Relaxed structures: P63/mmc Ru(0001) on Pbcn Mo2C(010)

4 cells of Ru(0001) on 1 of Mo2C(010), with [1-100] along [100]; the film is strained by +1.0% and −3.5% in the plane and +0.8% along its normal. The learned potential PET-MAD placed the film on the substrate, for up to three pairs of terminations. DFT then relaxed up to 6 Å on each side of the interface, with the rest of the substrate held and the rest of the film rigid, and the same atoms of each slab alone.

The strained slab of P63/mmc Ru(0001) alone (Ru24), relaxed in r2SCAN+rVV10:
24
Lattice="4.7209 0 0 0 5.2073 0 0 0 24" pbc="T T F"
Ru 0.093 0.079 6.702
Ru 2.454 1.381 6.702
Ru 0.093 2.683 6.702
Ru 2.454 3.985 6.702
Ru 3.259 0.079 8.765
Ru 0.898 1.381 8.765
Ru 3.259 2.683 8.765
Ru 0.898 3.985 8.765
Ru 0.1 0.079 10.907
Ru 2.46 1.381 10.907
Ru 0.1 2.683 10.907
Ru 2.46 3.985 10.907
Ru 3.256 0.079 13.066
Ru 0.895 1.381 13.066
Ru 3.256 2.683 13.066
Ru 0.895 3.985 13.066
Ru 0.09 0.08 15.227
Ru 2.451 1.382 15.227
Ru 0.09 2.684 15.227
Ru 2.451 3.986 15.227
Ru 3.271 0.08 17.299
Ru 0.911 1.382 17.299
Ru 3.271 2.684 17.299
Ru 0.911 3.986 17.299

The interface (C8Mo16Ru24), relaxed in r2SCAN+rVV10:
48
Lattice="4.7209 0 0 0 5.2073 0 0 0 38.4" pbc="T T F"
C 2.359 3.9 7.615
Mo 3.609 0.239 7.947
Mo 1.107 2.352 7.949
C 2.36 1.297 9.145
Mo 3.623 3.008 9.162
Mo 1.098 4.793 9.161
Mo 3.509 0.425 10.737
Mo 1.21 2.175 10.736
C 0 3.903 10.746
C 0 1.301 12.205
Mo 3.513 3.016 12.203
Mo 1.206 4.793 12.206
Mo 3.566 0.422 13.756
Mo 1.157 2.174 13.756
C 2.358 3.902 13.75
Mo 3.606 2.998 15.161
Mo 1.113 4.814 15.162
C 2.367 1.299 15.272
C 0.015 3.888 16.71
Mo 3.524 0.444 16.835
Mo 1.212 2.125 16.844
Mo 3.45 2.97 18.018
Mo 1.338 4.75 18.032
C 0.008 1.252 18.489
Ru 0.601 2.676 19.945
Ru 2.932 1.275 20.062
Ru 2.874 4.003 20.247
Ru 0.535 0.122 20.317
Ru 1.385 1.423 22.293
Ru 3.729 2.672 22.284
Ru 1.353 3.974 22.339
Ru 3.693 0.088 22.353
Ru 0.57 0.1 24.45
Ru 2.921 1.396 24.446
Ru 0.556 2.697 24.444
Ru 2.925 3.995 24.456
Ru 3.717 0.096 26.596
Ru 1.356 1.398 26.596
Ru 3.717 2.7 26.596
Ru 1.356 4.001 26.596
Ru 0.551 0.097 28.756
Ru 2.912 1.399 28.756
Ru 0.551 2.7 28.756
Ru 2.912 4.002 28.756
Ru 3.732 0.097 30.829
Ru 1.372 1.399 30.829
Ru 3.732 2.7 30.829
Ru 1.372 4.002 30.829
